Relaxed structures from a DFT study of EtSH adsorbed on TiN(111), with a full layer of O in the places of the next N

They can include metastable forms and reference structures, such as a clean host or a free molecule. Learned potentials proposed many of the starting structures, and made any amorphous part.

A slab (C2H6N36O24STi48), relaxed in r2SCAN+rVV10 with the first 48 atoms held:
117
Lattice="10.3475 0 0 -5.1737 8.9612 0 0 0 30" pbc="T T F"
O 1.725 0 5
O 6.898 0 5
O -0.862 1.494 5
O 4.311 1.494 5
O 1.725 2.987 5
O 6.898 2.987 5
O -0.862 4.481 5
O 4.311 4.481 5
O -3.449 5.974 5
O 1.725 5.974 5
O -0.862 7.468 5
O 4.311 7.468 5
Ti 3.449 0 5.95
Ti 8.623 0 5.95
Ti 0.862 1.494 5.95
Ti 6.036 1.494 5.95
Ti -1.725 2.987 5.95
Ti 3.449 2.987 5.95
Ti 0.862 4.481 5.95
Ti 6.036 4.481 5.95
Ti -1.725 5.974 5.95
Ti 3.449 5.974 5.95
Ti -4.311 7.468 5.95
Ti 0.862 7.468 5.95
N 0 0 7.17
N 5.174 0 7.17
N 2.587 1.494 7.17
N 7.761 1.494 7.17
N 0 2.987 7.17
N 5.174 2.987 7.17
N -2.587 4.481 7.17
N 2.587 4.481 7.17
N 0 5.974 7.17
N 5.174 5.974 7.17
N -2.587 7.468 7.17
N 2.587 7.468 7.17
Ti 1.725 0 8.389
Ti 6.898 0 8.389
Ti -0.862 1.494 8.389
Ti 4.311 1.494 8.389
Ti 1.725 2.987 8.389
Ti 6.898 2.987 8.389
Ti -0.862 4.481 8.389
Ti 4.311 4.481 8.389
Ti -3.449 5.974 8.389
Ti 1.725 5.974 8.389
Ti -0.862 7.468 8.389
Ti 4.311 7.468 8.389
N 3.453 0.006 9.593
N 0.863 1.496 9.609
N 6.037 1.5 9.616
N -1.726 2.99 9.616
N 3.454 2.991 9.616
N 0.859 4.481 9.595
N 6.037 4.482 9.607
N -1.728 5.973 9.615
N 3.453 5.974 9.615
N -4.31 7.465 9.615
N 0.864 7.47 9.609
N 3.451 8.958 9.595
Ti 5.157 0.007 10.819
Ti 10.33 0.001 10.817
Ti 2.601 1.483 10.818
Ti 7.776 1.474 10.806
Ti 0.007 3.005 10.826
Ti 2.562 4.484 10.805
Ti 7.728 4.484 10.847
Ti 5.194 5.947 10.846
Ti 0.01 5.96 10.818
Ti -2.571 7.495 10.802
Ti 2.598 7.483 10.825
Ti 5.194 3.022 10.854
N 1.739 0.007 12.046
N 4.307 1.484 12.049
N -0.848 4.482 12.047
N -0.864 7.484 12.047
N 4.306 7.481 12.045
N 9.484 1.484 12.053
N 1.717 2.996 12.05
N 6.889 3.008 12.088
N 4.334 4.483 12.085
N 1.716 5.968 12.052
N 6.89 5.959 12.08
N 1.736 8.959 12.051
Ti 6.054 1.479 13.227
Ti -1.71 2.973 13.229
Ti 3.427 2.995 13.222
Ti -1.711 6.004 13.215
Ti 3.43 5.978 13.222
Ti -4.292 7.492 13.215
Ti 0.862 1.507 13.282
Ti 0.874 7.475 13.283
Ti 3.456 0.012 13.367
Ti 8.634 0.01 13.362
Ti 0.867 4.495 13.359
Ti 6.04 4.481 13.85
O 10.344 0.003 14.229
O 2.583 1.479 14.23
O 7.763 1.489 14.228
O 0.013 2.994 14.229
O 2.586 4.481 14.233
O 0.007 5.973 14.23
O -2.584 7.475 14.227
O 2.588 7.48 14.229
O -0.011 8.95 14.23
O 5.133 2.924 14.266
O -2.513 4.49 14.264
O 5.144 6.039 14.26
H -1.783 5.792 16.404
H 6.21 6.762 16.382
S 6.001 4.376 16.535
H 4.671 4.57 16.609
C 6.528 6.026 17.12
C -2.315 6.038 17.323
H -2.003 7.038 17.627
H -2.014 5.33 18.096
H 5.998 6.212 18.055

A slab (C2H6N36O24STi48), relaxed in r2SCAN+rVV10 with the first 48 atoms held:
117
Lattice="10.3475 0 0 -5.1737 8.9612 0 0 0 30" pbc="T T F"
O 1.725 0 5
O 6.898 0 5
O -0.862 1.494 5
O 4.311 1.494 5
O 1.725 2.987 5
O 6.898 2.987 5
O -0.862 4.481 5
O 4.311 4.481 5
O -3.449 5.974 5
O 1.725 5.974 5
O -0.862 7.468 5
O 4.311 7.468 5
Ti 3.449 0 5.95
Ti 8.623 0 5.95
Ti 0.862 1.494 5.95
Ti 6.036 1.494 5.95
Ti -1.725 2.987 5.95
Ti 3.449 2.987 5.95
Ti 0.862 4.481 5.95
Ti 6.036 4.481 5.95
Ti -1.725 5.974 5.95
Ti 3.449 5.974 5.95
Ti -4.311 7.468 5.95
Ti 0.862 7.468 5.95
N 0 0 7.17
N 5.174 0 7.17
N 2.587 1.494 7.17
N 7.761 1.494 7.17
N 0 2.987 7.17
N 5.174 2.987 7.17
N -2.587 4.481 7.17
N 2.587 4.481 7.17
N 0 5.974 7.17
N 5.174 5.974 7.17
N -2.587 7.468 7.17
N 2.587 7.468 7.17
Ti 1.725 0 8.389
Ti 6.898 0 8.389
Ti -0.862 1.494 8.389
Ti 4.311 1.494 8.389
Ti 1.725 2.987 8.389
Ti 6.898 2.987 8.389
Ti -0.862 4.481 8.389
Ti 4.311 4.481 8.389
Ti -3.449 5.974 8.389
Ti 1.725 5.974 8.389
Ti -0.862 7.468 8.389
Ti 4.311 7.468 8.389
N 3.446 0 9.615
N 8.627 0 9.616
N 0.863 1.49 9.615
N 6.038 1.495 9.608
N -1.722 2.984 9.595
N 3.453 2.994 9.593
N 0.863 4.483 9.609
N 6.036 4.487 9.615
N -1.726 5.977 9.615
N 3.454 5.978 9.616
N -4.311 7.47 9.607
N 0.859 7.468 9.595
Ti 2.602 1.521 10.801
Ti 7.773 1.508 10.828
Ti -0.017 2.988 10.82
Ti 5.158 2.994 10.817
Ti -2.572 4.46 10.804
Ti 2.601 4.471 10.819
Ti 0.007 5.992 10.825
Ti -2.62 7.472 10.845
Ti 2.562 7.471 10.807
Ti -5.154 8.935 10.849
Ti 0.009 8.947 10.817
Ti 5.194 6.009 10.855
N -0.868 1.506 12.049
N 4.31 1.509 12.046
N 1.738 2.993 12.047
N 6.91 2.984 12.05
N 4.306 4.472 12.048
N -0.848 7.47 12.044
N -0.864 4.47 12.051
N -3.46 5.994 12.083
N 1.716 5.983 12.051
N 4.335 7.47 12.09
N -3.458 8.949 12.079
N 1.717 8.955 12.053
Ti 3.461 0.028 13.213
Ti 8.605 0.006 13.231
Ti 0.879 1.52 13.221
Ti 6.054 4.463 13.221
Ti -1.712 5.959 13.218
Ti 3.427 5.983 13.227
Ti 6.047 1.499 13.283
Ti 0.862 4.496 13.284
Ti -1.714 2.998 13.36
Ti 3.456 3 13.364
Ti 0.866 7.483 13.359
Ti 6.033 7.466 13.855
O 2.593 1.501 14.227
O 7.759 1.508 14.23
O -0.005 2.995 14.229
O 5.163 2.976 14.23
O -2.587 4.481 14.233
O 2.582 4.466 14.229
O 0.008 5.983 14.231
O 2.582 7.466 14.229
O 0.004 8.959 14.23
O -0.024 0.067 14.272
O 5.136 5.902 14.265
O -2.516 7.476 14.255
H 2.14 0.357 16.298
H -1.374 7.429 16.488
S 5.96 7.376 16.526
H 6.704 6.26 16.63
C -3.113 8.569 17.087
C -1.772 7.922 17.375
H -1.058 8.69 17.679
H 1.648 0.09 17.973
H -1.85 7.192 18.181

A slab (C2H6N36O24STi48), relaxed in r2SCAN+rVV10 with the first 48 atoms held:
117
Lattice="10.3475 0 0 -5.1737 8.9612 0 0 0 30" pbc="T T F"
O 1.725 0 5
O 6.898 0 5
O -0.862 1.494 5
O 4.311 1.494 5
O 1.725 2.987 5
O 6.898 2.987 5
O -0.862 4.481 5
O 4.311 4.481 5
O -3.449 5.974 5
O 1.725 5.974 5
O -0.862 7.468 5
O 4.311 7.468 5
Ti 3.449 0 5.95
Ti 8.623 0 5.95
Ti 0.862 1.494 5.95
Ti 6.036 1.494 5.95
Ti -1.725 2.987 5.95
Ti 3.449 2.987 5.95
Ti 0.862 4.481 5.95
Ti 6.036 4.481 5.95
Ti -1.725 5.974 5.95
Ti 3.449 5.974 5.95
Ti -4.311 7.468 5.95
Ti 0.862 7.468 5.95
N 0 0 7.17
N 5.174 0 7.17
N 2.587 1.494 7.17
N 7.761 1.494 7.17
N 0 2.987 7.17
N 5.174 2.987 7.17
N -2.587 4.481 7.17
N 2.587 4.481 7.17
N 0 5.974 7.17
N 5.174 5.974 7.17
N -2.587 7.468 7.17
N 2.587 7.468 7.17
Ti 1.725 0 8.389
Ti 6.898 0 8.389
Ti -0.862 1.494 8.389
Ti 4.311 1.494 8.389
Ti 1.725 2.987 8.389
Ti 6.898 2.987 8.389
Ti -0.862 4.481 8.389
Ti 4.311 4.481 8.389
Ti -3.449 5.974 8.389
Ti 1.725 5.974 8.389
Ti -0.862 7.468 8.389
Ti 4.311 7.468 8.389
N 3.45 0.001 9.609
N 8.624 0.001 9.609
N 0.863 1.495 9.608
N 6.037 1.495 9.608
N -1.724 2.989 9.611
N 3.449 2.989 9.61
N 0.863 4.482 9.61
N 6.037 4.482 9.61
N -1.724 5.975 9.609
N 3.449 5.975 9.608
N -4.31 7.469 9.609
N 0.863 7.469 9.61
Ti 0.003 0.003 10.82
Ti 5.176 0.004 10.818
Ti 2.586 1.496 10.819
Ti 7.76 1.494 10.819
Ti 0.002 2.988 10.819
Ti 5.174 2.988 10.818
Ti -2.586 4.485 10.819
Ti 2.588 4.485 10.821
Ti -0.001 5.977 10.821
Ti 5.173 5.976 10.818
Ti -2.584 7.469 10.82
Ti 2.591 7.469 10.821
N 1.725 0.005 12.056
N 6.9 0.004 12.058
N -0.861 1.496 12.059
N 4.314 1.497 12.057
N 1.725 2.99 12.059
N 6.9 2.987 12.057
N -0.862 4.484 12.062
N 4.312 4.483 12.059
N -3.445 5.975 12.058
N 1.727 5.975 12.059
N -0.863 7.467 12.059
N 4.311 7.469 12.058
Ti 3.456 0.011 13.29
Ti 8.632 0.011 13.303
Ti 0.871 1.503 13.308
Ti 6.042 1.504 13.308
Ti -1.716 2.999 13.306
Ti 3.455 2.998 13.3
Ti 0.871 4.493 13.304
Ti 6.038 4.492 13.297
Ti -1.716 5.985 13.321
Ti 3.457 5.988 13.309
Ti -4.308 7.48 13.285
Ti 0.872 7.481 13.289
O 0.003 0.002 14.23
O 5.175 0.004 14.228
O 2.587 1.494 14.229
O 7.76 1.495 14.228
O 0.001 2.986 14.227
O 5.175 2.987 14.228
O 2.589 4.482 14.23
O 7.755 4.478 14.222
O 0.002 5.979 14.228
O 5.178 5.974 14.231
O -2.588 7.47 14.228
O 2.588 7.47 14.23
H -0.669 7.518 16.255
H -3.093 6.272 16.469
H -2.828 8.792 16.619
C -1.195 7.506 17.209
H 3.738 0.684 17.29
S -2.127 5.947 17.345
C -2.05 8.746 17.384
H -0.439 7.434 17.994
H -2.536 8.755 18.36

A slab (C2H6N36O24STi48), relaxed in rev-vdW-DF2 with the first 48 atoms held:
117
Lattice="10.362 0 0 -5.181 8.9737 0 0 0 30.042" pbc="T T F"
O 1.727 0 5.007
O 6.908 0 5.007
O -0.863 1.496 5.007
O 4.317 1.496 5.007
O 1.727 2.991 5.007
O 6.908 2.991 5.007
O -0.863 4.487 5.007
O 4.317 4.487 5.007
O -3.454 5.982 5.007
O 1.727 5.982 5.007
O -0.863 7.479 5.007
O 4.317 7.479 5.007
Ti 3.454 0 5.958
Ti 8.635 0 5.958
Ti 0.863 1.496 5.958
Ti 6.045 1.496 5.958
Ti -1.727 2.991 5.958
Ti 3.454 2.991 5.958
Ti 0.863 4.487 5.958
Ti 6.045 4.487 5.958
Ti -1.727 5.982 5.958
Ti 3.454 5.982 5.958
Ti -4.317 7.479 5.958
Ti 0.863 7.479 5.958
N 0 0 7.18
N 5.181 0 7.18
N 2.591 1.496 7.18
N 7.772 1.496 7.18
N 0 2.991 7.18
N 5.181 2.991 7.18
N -2.591 4.487 7.18
N 2.591 4.487 7.18
N 0 5.982 7.18
N 5.181 5.982 7.18
N -2.591 7.479 7.18
N 2.591 7.479 7.18
Ti 1.727 0 8.401
Ti 6.908 0 8.401
Ti -0.863 1.496 8.401
Ti 4.317 1.496 8.401
Ti 1.727 2.991 8.401
Ti 6.908 2.991 8.401
Ti -0.863 4.487 8.401
Ti 4.317 4.487 8.401
Ti -3.454 5.982 8.401
Ti 1.727 5.982 8.401
Ti -0.863 7.479 8.401
Ti 4.317 7.479 8.401
N 3.457 0.006 9.608
N 0.864 1.498 9.621
N 6.045 1.502 9.628
N -1.729 2.995 9.628
N 3.459 2.995 9.628
N 0.86 4.487 9.609
N 6.046 4.488 9.621
N -1.73 5.982 9.627
N 3.458 5.983 9.628
N -4.316 7.476 9.627
N 0.865 7.48 9.621
N 3.456 8.972 9.61
Ti 5.168 0.006 10.834
Ti 10.348 0.003 10.832
Ti 2.602 1.487 10.833
Ti 7.785 1.479 10.822
Ti 0.007 3.007 10.84
Ti 2.569 4.49 10.821
Ti 0.009 5.972 10.834
Ti -2.577 7.502 10.818
Ti 2.6 7.492 10.839
Ti 5.199 3.022 10.865
Ti 7.743 4.49 10.859
Ti 5.199 5.96 10.858
N 1.74 0.007 12.061
N 4.313 1.487 12.063
N 9.497 1.486 12.067
N 1.719 3 12.065
N 6.896 3.015 12.105
N -0.85 4.488 12.061
N 4.345 4.489 12.102
N 1.719 5.977 12.066
N 6.897 5.963 12.098
N -0.864 7.493 12.061
N 4.312 7.491 12.06
N 1.738 8.972 12.065
Ti 6.063 1.48 13.247
Ti -1.712 2.975 13.249
Ti 3.43 2.999 13.242
Ti -1.712 6.013 13.235
Ti 3.433 5.986 13.243
Ti -4.298 7.504 13.236
Ti 0.864 1.507 13.302
Ti 0.874 7.484 13.302
Ti 3.461 0.012 13.375
Ti 8.645 0.008 13.371
Ti 0.866 4.5 13.369
Ti 6.047 4.488 13.844
O 10.359 0.003 14.256
O 2.587 1.482 14.257
O 7.773 1.493 14.254
O 5.139 2.926 14.288
O 0.012 2.997 14.256
O -2.516 4.496 14.288
O 2.591 4.487 14.259
O 0.006 5.982 14.257
O 5.151 6.049 14.285
O -2.588 7.484 14.252
O 2.591 7.489 14.256
O -0.01 8.963 14.257
H -1.789 5.809 16.476
H 6.198 6.761 16.453
S 6.003 4.357 16.556
H 4.662 4.548 16.633
C 6.518 6.006 17.184
C -2.338 6.025 17.402
H -2.033 7.025 17.742
H 5.973 6.17 18.123
H -2.034 5.292 18.163

A slab (C2H6N36O24STi48), relaxed in vdW-DF2 with the first 48 atoms held:
117
Lattice="10.6041 0 0 -5.3021 9.1834 0 0 0 30.744" pbc="T T F"
O 1.768 0 5.124
O 7.069 0 5.124
O -0.883 1.531 5.124
O 4.418 1.531 5.124
O 1.768 3.061 5.124
O 7.069 3.061 5.124
O -0.883 4.592 5.124
O 4.418 4.592 5.124
O -3.535 6.122 5.124
O 1.768 6.122 5.124
O -0.883 7.653 5.124
O 4.418 7.653 5.124
Ti 3.534 0 6.098
Ti 8.837 0 6.098
Ti 0.883 1.531 6.098
Ti 6.186 1.531 6.098
Ti -1.768 3.061 6.098
Ti 3.534 3.061 6.098
Ti 0.883 4.592 6.098
Ti 6.186 4.592 6.098
Ti -1.768 6.122 6.098
Ti 3.534 6.122 6.098
Ti -4.418 7.653 6.098
Ti 0.883 7.653 6.098
N 0 0 7.348
N 5.302 0 7.348
N 2.651 1.531 7.348
N 7.953 1.531 7.348
N 0 3.061 7.348
N 5.302 3.061 7.348
N -2.651 4.592 7.348
N 2.651 4.592 7.348
N 0 6.122 7.348
N 5.302 6.122 7.348
N -2.651 7.653 7.348
N 2.651 7.653 7.348
Ti 1.768 0 8.597
Ti 7.069 0 8.597
Ti -0.883 1.531 8.597
Ti 4.418 1.531 8.597
Ti 1.768 3.061 8.597
Ti 7.069 3.061 8.597
Ti -0.883 4.592 8.597
Ti 4.418 4.592 8.597
Ti -3.535 6.122 8.597
Ti 1.768 6.122 8.597
Ti -0.883 7.653 8.597
Ti 4.418 7.653 8.597
N 3.542 0.013 9.825
N 0.872 4.593 9.826
N 6.186 4.591 9.838
N 3.541 9.174 9.826
N 0.884 1.533 9.857
N 6.185 1.535 9.853
N -1.769 3.064 9.852
N 3.538 3.063 9.853
N -1.77 6.119 9.852
N 3.538 6.123 9.851
N 6.185 7.649 9.851
N 0.885 7.655 9.857
Ti 5.278 0.024 11.097
Ti 2.683 1.522 11.097
Ti 7.979 1.483 11.062
Ti -0.005 3.095 11.1
Ti 2.597 4.591 11.06
Ti -0.006 6.093 11.091
Ti 5.338 6.065 11.149
Ti -2.621 7.704 11.055
Ti 2.683 7.665 11.1
Ti 5.28 9.163 11.091
Ti 5.338 3.123 11.159
Ti 7.885 4.593 11.15
N 1.782 0.004 12.346
N 7.099 3.014 12.309
N -0.875 4.593 12.35
N 4.363 4.594 12.307
N -3.506 6.173 12.301
N -0.888 7.668 12.346
N 4.415 7.661 12.349
N 7.083 0 12.353
N 4.417 1.528 12.357
N 9.717 1.518 12.354
N 1.761 3.073 12.352
N 1.758 6.112 12.354
Ti 6.204 1.572 13.526
Ti 3.56 3.098 13.524
Ti 8.8 3.073 13.52
Ti -1.803 6.128 13.505
Ti 3.563 6.095 13.516
Ti -4.397 7.624 13.505
Ti 0.884 1.548 13.616
Ti 0.896 7.663 13.614
Ti 3.535 0.003 13.783
Ti 8.843 0.019 13.79
Ti 0.899 4.607 13.785
O 10.593 0.007 14.572
O 2.647 1.508 14.573
O 7.959 1.525 14.589
O 0.018 3.075 14.569
O 2.644 4.595 14.591
O 0.013 6.116 14.573
O -2.646 7.662 14.589
O 2.654 7.674 14.569
O -0.019 9.167 14.575
O 5.297 3.055 14.737
O -2.636 4.598 14.716
O 5.301 6.135 14.709
Ti 6.191 4.599 15.177
H -1.468 5.79 16.844
H -3.598 7.197 16.861
S 6.377 4.98 17.719
C -1.775 6.358 17.722
C -3.28 6.628 17.731
H -1.256 7.319 17.683
H 5.131 5.488 17.86
H -1.458 5.826 18.622
H -3.607 7.126 18.642

A slab (N36O24Ti48), relaxed in vdW-DF2 with the first 48 atoms held:
108
Lattice="10.6041 0 0 -5.3021 9.1834 0 0 0 30.744" pbc="T T F"
O 1.768 0 5.124
O 7.069 0 5.124
O -0.883 1.531 5.124
O 4.418 1.531 5.124
O 1.768 3.061 5.124
O 7.069 3.061 5.124
O -0.883 4.592 5.124
O 4.418 4.592 5.124
O -3.535 6.122 5.124
O 1.768 6.122 5.124
O -0.883 7.653 5.124
O 4.418 7.653 5.124
Ti 3.534 0 6.098
Ti 8.837 0 6.098
Ti 0.883 1.531 6.098
Ti 6.186 1.531 6.098
Ti -1.768 3.061 6.098
Ti 3.534 3.061 6.098
Ti 0.883 4.592 6.098
Ti 6.186 4.592 6.098
Ti -1.768 6.122 6.098
Ti 3.534 6.122 6.098
Ti -4.418 7.653 6.098
Ti 0.883 7.653 6.098
N 0 0 7.348
N 5.302 0 7.348
N 2.651 1.531 7.348
N 7.953 1.531 7.348
N 0 3.061 7.348
N 5.302 3.061 7.348
N -2.651 4.592 7.348
N 2.651 4.592 7.348
N 0 6.122 7.348
N 5.302 6.122 7.348
N -2.651 7.653 7.348
N 2.651 7.653 7.348
Ti 1.768 0 8.597
Ti 7.069 0 8.597
Ti -0.883 1.531 8.597
Ti 4.418 1.531 8.597
Ti 1.768 3.061 8.597
Ti 7.069 3.061 8.597
Ti -0.883 4.592 8.597
Ti 4.418 4.592 8.597
Ti -3.535 6.122 8.597
Ti 1.768 6.122 8.597
Ti -0.883 7.653 8.597
Ti 4.418 7.653 8.597
N 3.542 0.013 9.827
N 0.872 4.593 9.828
N 6.186 4.593 9.836
N 3.542 9.174 9.828
N 0.884 1.532 9.858
N 6.186 1.536 9.851
N -1.77 3.065 9.85
N 3.539 3.064 9.851
N -1.771 6.12 9.851
N 3.539 6.122 9.85
N 6.185 7.649 9.851
N 0.885 7.654 9.858
Ti 5.281 0.027 11.091
Ti 2.684 1.526 11.091
Ti 7.981 1.483 11.056
Ti -0.008 3.095 11.096
Ti 2.596 4.592 11.056
Ti -0.01 6.094 11.09
Ti -2.621 7.705 11.057
Ti 2.684 7.663 11.096
Ti 5.282 9.16 11.09
Ti 5.338 3.124 11.154
Ti 7.887 4.595 11.15
Ti 5.338 6.066 11.15
N 1.782 0.003 12.346
N 7.083 0.001 12.348
N 7.098 3.017 12.306
N 1.761 3.073 12.348
N -0.877 4.594 12.35
N 4.365 4.595 12.306
N -3.507 6.171 12.306
N -0.889 7.667 12.347
N 4.417 7.66 12.35
N 4.417 1.529 12.35
N 9.716 1.519 12.351
N 1.759 6.113 12.351
Ti 6.2 1.583 13.527
Ti 3.573 3.1 13.527
Ti 8.792 3.084 13.528
Ti -1.812 6.114 13.526
Ti 3.577 6.095 13.528
Ti 6.2 7.611 13.526
Ti 0.886 1.546 13.62
Ti 0.895 7.663 13.62
Ti 8.84 0.023 13.79
Ti 0.902 4.606 13.789
Ti -1.771 9.178 13.792
O 10.593 0.015 14.557
O 2.647 1.511 14.558
O 7.958 1.524 14.58
O 0.021 3.07 14.555
O 2.643 4.593 14.58
O 0.018 6.12 14.557
O -2.644 7.665 14.578
O 2.648 7.675 14.555
O -0.015 9.17 14.558
O 5.287 3.035 14.729
O -2.613 4.594 14.731
O 5.285 6.156 14.731
Ti 6.188 4.596 15.142
